Relaxed point defects in Ta3W (Fm-3m)

Each is one defect in a periodic cell, named by the atoms that it adds and removes. Nearby atoms may have rearranged, and its site needn't be the most stable one. Unless it was free, the lattice is the bulk crystal's, which may come from another functional.

One interstitial O atom (OTa48W16), relaxed in r2SCAN with the lattice free:
65
Lattice="-6.5748 6.5253 6.5253 -6.5748 -6.5253 6.5253 6.5749 -6.5253 6.5252" pbc="T T T"
Ta -3.299 -0.013 3.278
W -0.014 -0.013 3.253
Ta -4.924 -1.659 4.895
Ta -1.634 -1.638 4.889
Ta -4.924 1.633 4.895
Ta -1.634 1.612 4.889
Ta -3.256 -3.28 6.513
W 0.03 -3.258 6.513
Ta -6.563 -0.013 6.513
W -3.286 -0.013 6.513
Ta 0.011 -0.013 6.513
Ta -4.93 -4.929 8.123
Ta -4.924 -1.659 8.132
Ta -1.634 -1.638 8.138
Ta -4.924 1.633 8.132
Ta -1.634 1.612 8.138
Ta -1.576 -4.888 8.164
Ta 1.662 -4.891 8.16
Ta 4.885 -4.863 8.189
Ta -3.299 -0.013 9.749
Ta -3.256 -6.538 9.772
W 0.03 -6.538 9.794
W -9.86 -3.262 9.789
Ta -6.555 -3.278 9.774
W -3.286 -3.289 9.763
Ta 0.02 -3.273 9.778
Ta -9.831 -0.013 9.78
W -6.544 -0.013 9.758
W -0.014 -0.013 9.774
W -9.86 3.236 9.789
Ta -6.555 3.252 9.774
Ta -4.924 -8.157 11.393
Ta -1.634 -8.163 11.413
Ta -4.924 -4.92 11.393
Ta -1.634 -4.914 11.413
Ta -8.151 -1.664 11.388
Ta -4.913 -1.66 11.392
Ta -1.69 -1.689 11.363
Ta -11.505 -1.622 11.429
Ta -11.505 1.597 11.429
Ta -8.151 1.638 11.388
Ta -4.913 1.634 11.392
Ta -1.69 1.663 11.363
Ta -3.299 -9.774 13.039
W -0.014 -9.799 13.039
W -3.286 -6.538 13.039
Ta -9.831 -3.271 13.039
W -6.544 -3.294 13.039
Ta -3.299 -3.303 13.039
W -0.014 -3.278 13.039
O -11.516 -0.013 13.039
W -9.515 -0.013 13.039
Ta -6.506 -0.013 13.039
W -3.314 -0.013 13.039
Ta -0.36 -0.013 13.039
Ta -11.505 -1.622 14.648
Ta -4.924 -8.157 14.684
Ta -1.634 -8.163 14.664
Ta -4.924 -4.92 14.684
Ta -1.634 -4.914 14.664
Ta -8.151 -1.664 14.689
Ta -4.913 -1.66 14.686
Ta -1.69 -1.689 14.714
W -9.86 -3.262 16.288
Ta -6.555 -3.278 16.304

One interstitial He atom (HeTa48W16), relaxed in r2SCAN with the lattice free:
65
Lattice="-6.5382 6.5441 6.5387 -6.5337 -6.5396 6.5387 6.5383 -6.5441 6.5387" pbc="T T T"
Ta -1.625 -1.643 1.643
W -3.255 -3.278 3.276
Ta 0.009 -3.275 3.276
Ta -3.262 -0.013 3.276
W 0.011 -0.01 3.276
W -3.253 3.257 3.276
Ta -4.879 -4.911 4.914
Ta -1.619 -4.91 4.911
Ta 1.64 -4.907 4.917
Ta -4.887 -1.634 4.91
Ta -1.625 -1.643 4.91
Ta -4.894 1.622 4.908
W -3.252 -6.541 6.547
Ta 0.007 -6.543 6.549
Ta -3.253 -3.286 6.539
W 0.009 -3.285 6.541
Ta -6.531 0.001 6.542
W -3.26 -0.008 6.536
W 3.278 -6.552 6.555
Ta -6.521 -6.55 6.552
W -6.523 -3.263 6.56
W -6.529 3.259 6.55
Ta -4.894 -8.176 8.184
Ta -1.624 -8.169 8.18
Ta 1.651 -8.178 8.182
Ta -8.16 -4.91 8.193
Ta -4.888 -4.915 8.185
Ta -1.624 -4.916 8.178
Ta 1.644 -4.922 8.184
Ta -4.912 -1.66 8.168
Ta -1.621 -1.665 8.169
Ta -8.155 -1.63 8.187
Ta -8.157 1.634 8.18
Ta -4.898 1.637 8.174
W -3.267 -9.787 9.815
Ta 0.018 -9.804 9.815
Ta -3.262 -6.54 9.815
W 0.014 -6.545 9.815
Ta -6.531 -3.284 9.815
W -3.259 -3.287 9.815
Ta 0.011 -3.294 9.815
Ta -3.382 -0.071 9.815
Ta -9.782 -0.006 9.815
W -6.532 -0.008 9.815
He -1.689 0.822 9.815
Ta -4.894 -8.176 11.446
Ta -1.624 -8.169 11.45
Ta -8.16 -4.91 11.437
Ta -4.888 -4.914 11.445
Ta -11.414 -1.652 11.449
Ta -8.155 -1.63 11.443
Ta -1.624 -4.916 11.452
Ta -4.912 -1.66 11.462
Ta -1.621 -1.665 11.461
Ta -1.62 -11.381 11.574
Ta -3.263 -9.797 13.108
Ta -6.521 -6.55 13.078
W -3.252 -6.541 13.083
Ta -9.801 -3.253 13.061
W -6.523 -3.263 13.07
Ta -3.253 -3.286 13.091
Ta -8.158 -4.837 14.594
Ta -4.876 -8.196 14.719
Ta -4.879 -4.911 14.716
W -6.39 -6.623 16.354

One interstitial C atom (CTa48W16), relaxed in r2SCAN with the lattice free:
65
Lattice="-6.5243 6.582 6.5243 -6.5243 -6.582 6.5243 6.5243 -6.582 6.5243" pbc="T T T"
W -3.236 -3.267 3.269
Ta 0.003 -3.287 3.269
Ta -3.231 -0.025 3.269
W 0.003 -0.008 3.269
W -3.258 3.264 3.269
Ta -4.858 -4.871 4.933
Ta -1.62 -4.936 4.893
Ta 1.626 -4.936 4.893
Ta -4.875 -1.64 4.916
Ta -1.614 -1.648 4.918
Ta 1.619 -1.648 4.918
Ta -4.845 1.579 4.946
Ta -6.522 -6.557 6.526
Ta -3.254 -3.284 6.536
W 0.003 -3.318 6.53
W -3.25 -0.006 6.54
W -6.522 3.264 6.532
W -6.522 -3.267 6.555
Ta -6.522 -0.025 6.56
Ta -1.674 -5.003 8.117
Ta 1.679 -5.003 8.117
Ta -8.138 4.934 8.145
Ta -4.905 4.934 8.145
Ta -8.145 -4.936 8.17
Ta -4.898 -4.936 8.17
Ta -1.58 -1.658 8.21
Ta 1.586 -1.658 8.21
Ta -8.17 -1.648 8.177
Ta -4.873 -1.648 8.177
Ta -8.145 1.646 8.17
Ta -4.899 1.646 8.17
W -3.283 -9.849 9.793
Ta 0.003 -9.819 9.793
Ta -3.288 -6.607 9.793
W 0.003 -6.631 9.793
Ta 0.003 -3.641 9.793
Ta -6.522 -3.287 9.793
W -3.261 -3.318 9.793
C 0.003 -1.618 9.793
Ta -9.789 0.025 9.793
W -6.522 -0.008 9.793
Ta -3.255 0.025 9.793
Ta -1.645 -8.222 11.441
Ta -8.145 -4.936 11.416
Ta -4.898 -4.936 11.416
Ta -1.58 -1.658 11.377
Ta 1.586 -1.658 11.377
Ta -8.17 -1.648 11.41
Ta -4.873 -1.648 11.41
Ta -1.661 -11.453 11.457
Ta -1.674 -5.003 11.47
W -6.522 -3.267 13.032
W -9.793 -0.006 13.046
Ta -6.522 -0.025 13.027
W -3.25 -0.006 13.046
Ta -3.265 -9.866 13.061
Ta -6.522 -6.557 13.06
W -3.269 -6.588 13.065
Ta -9.789 -3.284 13.05
Ta -3.254 -3.284 13.05
Ta -8.185 -4.871 14.654
Ta -4.858 -4.871 14.654
Ta -8.169 -1.64 14.671
Ta -4.875 -1.64 14.671
W -6.522 -6.219 16.318

One interstitial F atom (FTa48W16), relaxed in r2SCAN with the lattice free:
65
Lattice="-6.5667 6.5385 6.5384 -6.5666 -6.5384 6.5384 6.5667 6.5384 6.5385" pbc="T T T"
Ta -1.64 -1.63 1.632
Ta -1.64 1.617 1.632
Ta -3.279 -0.007 3.27
W -3.259 3.247 3.27
Ta -0.016 3.236 3.27
W 3.27 3.256 3.27
Ta -1.639 -1.63 4.908
Ta -1.64 1.617 4.908
Ta -4.865 4.88 4.922
Ta -1.627 4.884 4.918
Ta 1.596 4.848 4.953
W -3.297 -0.007 6.533
Ta -3.269 3.272 6.53
W -0.004 3.255 6.546
Ta -6.548 6.532 6.533
W 3.27 6.532 6.545
W -3.259 6.532 6.555
Ta -0.016 6.532 6.565
Ta -4.971 -1.69 8.124
Ta -4.971 1.677 8.124
Ta -1.651 1.67 8.132
Ta -8.194 -1.655 8.16
Ta -8.194 1.641 8.16
Ta -4.921 4.909 8.181
Ta -1.64 4.894 8.185
Ta 1.646 4.904 8.185
Ta -4.921 8.155 8.181
Ta -1.64 8.17 8.185
Ta 1.646 8.159 8.185
Ta -9.778 -0.006 9.808
W -6.606 -0.007 9.808
Ta -3.717 -0.006 9.808
F -1.682 -0.007 9.809
W -9.825 3.279 9.808
Ta -6.583 3.289 9.808
W -3.297 3.269 9.808
Ta 0.019 3.257 9.808
W -6.568 6.532 9.808
Ta -3.279 6.532 9.808
W -0.002 6.532 9.808
Ta 0.019 9.807 9.808
Ta -4.921 4.909 11.436
Ta -1.639 4.894 11.432
Ta 1.646 4.904 11.432
Ta -4.921 8.155 11.436
Ta -1.64 8.17 11.432
Ta 1.646 8.159 11.431
Ta -11.431 1.645 11.46
Ta -8.194 1.641 11.456
Ta -4.971 1.677 11.492
Ta -1.651 1.67 11.485
Ta -1.651 11.393 11.486
Ta -9.836 3.254 13.069
W -6.571 3.27 13.085
Ta -3.269 3.271 13.086
W -0.004 3.255 13.07
Ta -6.547 6.532 13.083
W -3.259 6.532 13.062
Ta -0.016 6.532 13.051
Ta -3.269 9.792 13.086
W -0.004 9.808 13.07
Ta -8.217 4.855 14.67
Ta -4.865 4.88 14.695
Ta -4.865 8.184 14.695
W -6.184 6.531 16.347

One interstitial N atom (NTa48W16), relaxed in r2SCAN with the lattice free:
65
Lattice="-6.5226 6.5784 6.5226 -6.5227 -6.5784 6.5227 6.5226 -6.5784 6.5227" pbc="T T T"
W -3.238 -3.268 3.268
Ta 0.003 -3.286 3.268
Ta -3.231 -0.022 3.268
W 0.003 -0.009 3.268
W -3.257 3.263 3.268
Ta -4.864 -4.874 4.924
Ta -1.622 -4.933 4.893
Ta 1.627 -4.933 4.893
Ta -4.874 -1.638 4.915
Ta -1.614 -1.647 4.917
Ta 1.619 -1.647 4.917
Ta -4.846 1.585 4.942
Ta -6.52 -6.555 6.526
W -6.52 -3.268 6.55
Ta -3.253 -3.28 6.535
W 0.003 -3.315 6.528
W -3.246 -0.007 6.542
W -6.52 3.263 6.531
Ta -6.52 -0.022 6.557
Ta -1.671 -4.994 8.117
Ta 1.677 -4.994 8.117
Ta -8.137 4.932 8.143
Ta -4.903 4.932 8.143
Ta -8.145 -4.933 8.167
Ta -4.895 -4.933 8.167
Ta -1.581 -1.654 8.207
Ta 1.586 -1.654 8.207
Ta -8.168 -1.647 8.174
Ta -4.872 -1.647 8.174
Ta -8.144 1.645 8.166
Ta -4.896 1.645 8.166
W -3.279 -9.846 9.791
Ta 0.003 -9.813 9.791
Ta -3.286 -6.601 9.791
W 0.003 -6.618 9.791
Ta 0.003 -3.63 9.791
Ta -6.52 -3.286 9.791
W -3.26 -3.315 9.791
N 0.003 -1.639 9.791
Ta -9.785 0.024 9.791
W -6.52 -0.009 9.791
Ta -3.255 0.024 9.791
Ta -1.653 -11.452 11.446
Ta -1.644 -8.216 11.437
Ta -8.145 -4.933 11.415
Ta -4.895 -4.933 11.415
Ta -1.581 -1.654 11.374
Ta 1.586 -1.654 11.374
Ta -8.168 -1.647 11.408
Ta -4.872 -1.647 11.408
Ta -1.671 -4.994 11.465
Ta -9.787 -3.28 13.047
W -6.52 -3.268 13.032
Ta -3.253 -3.28 13.047
W -9.794 -0.007 13.04
Ta -6.52 -0.022 13.025
W -3.246 -0.007 13.04
Ta -3.264 -9.859 13.058
Ta -6.52 -6.555 13.056
W -3.271 -6.585 13.065
Ta -8.176 -4.874 14.658
Ta -4.864 -4.874 14.658
Ta -8.166 -1.638 14.667
Ta -4.874 -1.638 14.667
W -6.52 -6.247 16.314

One interstitial P atom (PTa48W16), relaxed in r2SCAN with the lattice free:
65
Lattice="-6.5957 6.5513 6.5513 -6.5957 -6.5514 6.5513 6.5957 -6.5513 6.5514" pbc="T T T"
Ta -1.65 -1.619 1.645
Ta -1.65 1.618 1.645
W 3.26 -3.255 3.283
W -3.255 -3.239 3.283
Ta -0.027 -3.238 3.283
Ta -3.294 0 3.283
W -0.004 0 3.283
Ta -1.631 -4.89 4.945
Ta -1.65 -1.619 4.92
Ta -1.65 1.618 4.92
Ta -4.843 -4.856 4.979
Ta 1.564 -4.844 4.99
Ta -3.293 -3.285 6.549
W -3.336 0 6.537
Ta -6.573 -6.552 6.557
W -3.255 -6.552 6.595
Ta -0.027 -6.552 6.596
W 3.26 -6.552 6.579
W -6.597 -3.275 6.559
W -0.002 -3.277 6.557
W -6.597 3.274 6.559
Ta -5.032 -1.708 8.127
Ta -1.691 -1.694 8.141
Ta -5.032 1.707 8.127
Ta -4.946 -8.171 8.213
Ta -1.65 -8.189 8.216
Ta 1.65 -8.173 8.215
Ta -4.946 -4.932 8.213
Ta -1.65 -4.914 8.216
Ta 1.65 -4.93 8.215
Ta -8.227 -1.662 8.172
Ta -8.227 1.662 8.172
Ta 0.023 -9.828 9.834
Ta -3.294 -6.552 9.834
W -0.004 -6.552 9.834
W -9.851 -3.313 9.834
Ta -6.623 -3.314 9.834
W -3.336 -3.297 9.834
Ta 0.023 -3.275 9.834
Ta -9.789 0 9.834
W -6.682 0 9.834
Ta -3.831 0 9.834
P -1.576 0 9.834
Ta -1.691 -11.41 11.527
Ta -4.946 -8.171 11.455
Ta -1.65 -8.189 11.452
Ta 1.65 -8.173 11.453
Ta -4.946 -4.932 11.455
Ta -1.65 -4.914 11.452
Ta 1.649 -4.93 11.453
Ta -11.439 -1.696 11.53
Ta -8.227 -1.662 11.496
Ta -5.032 -1.708 11.541
Ta -1.691 -1.694 11.527
Ta -3.293 -9.818 13.119
Ta -6.573 -6.552 13.111
W -3.255 -6.552 13.073
Ta -0.027 -6.552 13.072
Ta -9.889 -3.267 13.101
W -6.597 -3.275 13.109
Ta -3.293 -3.285 13.119
Ta -4.843 -8.248 14.689
Ta -8.286 -4.858 14.692
Ta -4.843 -4.856 14.689
W -5.974 -6.552 16.385
